Relaxed structures: InSe

In InSe, one In atom in 16 was replaced by Be or Gd. All runs used one cell of 32 atoms, in which the atoms and the lattice relaxed.

InSe (Fm-3m), relaxed in PBEsol:
{"group": "Fm-3m", "cell": {"a": 5.811}, "sites": [["In", "4a", 0, 0, 0], ["Se", "4b", 0, 0, 0.5]]}

Be substituting for In in InSe (Fm-3m), 1 in 16, relaxed in PBEsol:
{"group": "R3m", "cell": {"a": 16.327, "c": 10.123}, "sites": [["Be", "3a", 0, 0, 0.8993], ["In", "9b", 0.0076, 0.5038, 0.9942], ["In", "9b", 0.0846, 0.1693, 0.6668], ["In", "9b", 0.1655, 0.0828, 0.3356], ["In", "18c", 0.0013, 0.2477, 0.0048], ["Se", "3a", 0, 0, 0.5052], ["Se", "9b", 0.0816, 0.1632, 0.1704], ["Se", "9b", 0.1508, 0.0754, 0.849], ["Se", "9b", 0.167, 0.334, 0.8364], ["Se", "18c", 0.0014, 0.2521, 0.5049]]}

Gd substituting for In in InSe (Fm-3m), 1 in 16, spin-polarized, relaxed in PBEsol:
{"group": "Im-3m", "cell": {"a": 11.677}, "sites": [["Gd", "2a", 0, 0, 0], ["In", "6b", 0, 0, 0.5], ["In", "24h", 0, 0.2511, 0.2511], ["Se", "8c", 0.25, 0.25, 0.25], ["Se", "12d", 0, 0.25, 0.5], ["Se", "12e", 0, 0, 0.2455]]}
